Relaxed crystal structures

PdCrTe4 (P2/m), relaxed in r2SCAN:
{"group": "P2/m", "cell": {"a": 5.693, "b": 4.044, "c": 6.856, "beta": 90.17}, "sites": [["Pd", "1a", 0, 0, 0], ["Cr", "1f", 0, 0.5, 0.5], ["Te", "2m", 0.2586, 0, 0.6607], ["Te", "2n", 0.2417, 0.5, 0.1627]]}

ErFeB (P4/nmm), relaxed in r2SCAN+rVV10:
{"group": "P4/nmm", "origin": 2, "cell": {"a": 3.41, "c": 7.777}, "sites": [["Er", "2c", 0.25, 0.25, 0.3113], ["Fe", "2a", 0.75, 0.25, 0], ["B", "2c", 0.25, 0.25, 0.8433]]}

VSe5 (C2/m), relaxed in r2SCAN+rVV10:
{"group": "C2/m", "cell": {"a": 7.46, "b": 10.057, "c": 7.748, "beta": 93.34}, "sites": [["V", "4g", 0, 0.1405, 0], ["Se", "4i", 0.2729, 0, 0.1002], ["Se", "4i", 0.0309, 0, 0.2742], ["Se", "4i", 0.6562, 0, 0.339], ["Se", "8j", 0.2255, 0.2882, 0.2025]]}
